Relaxed surfaces of Ta2Se (P4/nmm)

Miller indices refer to the conventional cell with roughly a = 3.4 Å, c = 9.8 Å. A slab's termination, or an adsorbate's site, needn't be the most stable one. Unless it was free, the lattice is the bulk crystal's, which may come from another functional.

A (001) slab with H added as an adsorbate (1 H, 8 Se and 16 Ta atoms), relaxed in RPBE with the first 12 atoms held:
25
Lattice="6.7511 0 0 0 6.7511 0 0 0 22.1641" pbc="T T F"
Se 0.844 0.844 6.134
Se 4.219 0.844 6.134
Se 0.844 4.219 6.134
Se 4.219 4.219 6.134
Ta 2.532 2.532 7.408
Ta 5.907 2.532 7.408
Ta 2.532 5.907 7.408
Ta 5.907 5.907 7.408
Ta 0.844 0.844 9.051
Ta 4.219 0.844 9.051
Ta 0.844 4.219 9.051
Ta 4.219 4.219 9.051
Ta 2.523 2.523 10.617
Ta 5.916 2.523 10.617
Ta 2.523 5.916 10.617
Ta 5.916 5.916 10.617
Ta 4.219 4.219 12.2
Ta 4.219 0.844 12.27
Ta 0.844 4.219 12.27
Ta 0.844 0.844 12.448
Se 2.565 2.565 13.529
Se 5.874 2.565 13.529
Se 2.565 5.874 13.529
Se 5.874 5.874 13.529
H 0.844 0.844 14.261

A (001) slab with H added as an adsorbate (1 H, 8 Se and 16 Ta atoms), relaxed in RPBE with the first 12 atoms held:
25
Lattice="6.7511 0 0 0 6.7511 0 0 0 22.1641" pbc="T T F"
Se 0.844 0.844 6.134
Se 4.219 0.844 6.134
Se 0.844 4.219 6.134
Se 4.219 4.219 6.134
Ta 2.532 2.532 7.408
Ta 5.907 2.532 7.408
Ta 2.532 5.907 7.408
Ta 5.907 5.907 7.408
Ta 0.844 0.844 9.051
Ta 4.219 0.844 9.051
Ta 0.844 4.219 9.051
Ta 4.219 4.219 9.051
Ta 2.592 2.532 10.613
Ta 5.846 2.532 10.613
Ta 2.531 5.907 10.631
Ta 5.908 5.907 10.631
H 0.844 2.532 11.37
Ta 0.844 0.82 12.304
Ta 4.219 0.841 12.281
Ta 0.844 4.243 12.304
Ta 4.219 4.222 12.281
Se 2.552 2.532 13.594
Se 5.887 2.532 13.594
Se 2.536 5.907 13.571
Se 5.903 5.907 13.571

A (001) slab with N added as an adsorbate (1 N, 8 Se and 16 Ta atoms), relaxed in RPBE with the first 12 atoms held:
25
Lattice="6.7511 0 0 0 6.7511 0 0 0 22.1641" pbc="T T F"
Se 0.844 0.844 6.134
Se 4.219 0.844 6.134
Se 0.844 4.219 6.134
Se 4.219 4.219 6.134
Ta 2.532 2.532 7.408
Ta 5.907 2.532 7.408
Ta 2.532 5.907 7.408
Ta 5.907 5.907 7.408
Ta 0.844 0.844 9.051
Ta 4.219 0.844 9.051
Ta 0.844 4.219 9.051
Ta 4.219 4.219 9.051
Ta 2.548 5.907 10.414
Ta 2.558 2.532 10.663
Ta 5.883 2.532 10.67
Ta 5.88 5.907 10.659
Ta 0.983 0.748 12.261
Ta 0.983 4.315 12.261
Ta 4.054 0.615 12.528
Ta 4.054 4.449 12.528
N 2.391 5.907 12.528
Se 5.87 2.532 13.425
Se 6.136 5.907 13.544
Se 2.494 2.532 13.6
Se 3.916 5.907 14.958

A (001) slab (8 Se and 16 Ta atoms), relaxed in RPBE with the first 12 atoms held:
24
Lattice="6.7511 0 0 0 6.7511 0 0 0 22.1641" pbc="T T F"
Se 0.844 0.844 6.134
Se 4.219 0.844 6.134
Se 0.844 4.219 6.134
Se 4.219 4.219 6.134
Ta 2.532 2.532 7.408
Ta 5.907 2.532 7.408
Ta 2.532 5.907 7.408
Ta 5.907 5.907 7.408
Ta 0.844 0.844 9.051
Ta 4.219 0.844 9.051
Ta 0.844 4.219 9.051
Ta 4.219 4.219 9.051
Ta 2.532 2.532 10.608
Ta 5.908 2.532 10.609
Ta 2.532 5.907 10.608
Ta 5.907 5.907 10.608
Ta 0.844 0.844 12.249
Ta 4.219 0.844 12.249
Ta 0.844 4.22 12.249
Ta 4.219 4.22 12.249
Se 2.531 2.532 13.525
Se 5.908 2.532 13.525
Se 2.531 5.907 13.527
Se 5.907 5.907 13.526

A (001) slab with Cl added as an adsorbate (1 Cl, 8 Se and 16 Ta atoms), relaxed in RPBE with the first 12 atoms held:
25
Lattice="6.7511 0 0 0 6.7511 0 0 0 22.1641" pbc="T T F"
Se 0.844 0.844 6.134
Se 4.219 0.844 6.134
Se 0.844 4.219 6.134
Se 4.219 4.219 6.134
Ta 2.532 2.532 7.408
Ta 5.907 2.532 7.408
Ta 2.532 5.907 7.408
Ta 5.907 5.907 7.408
Ta 0.844 0.844 9.051
Ta 4.219 0.844 9.051
Ta 0.844 4.219 9.051
Ta 4.219 4.219 9.051
Ta 2.514 2.514 10.612
Ta 5.925 2.514 10.612
Ta 2.514 5.925 10.612
Ta 5.925 5.925 10.612
Ta 4.219 4.219 12.176
Ta 4.22 0.844 12.263
Ta 0.844 4.22 12.263
Ta 0.844 0.844 12.491
Se 2.58 2.58 13.504
Se 5.859 2.58 13.505
Se 2.58 5.859 13.505
Se 5.859 5.859 13.505
Cl 0.844 0.844 15.329
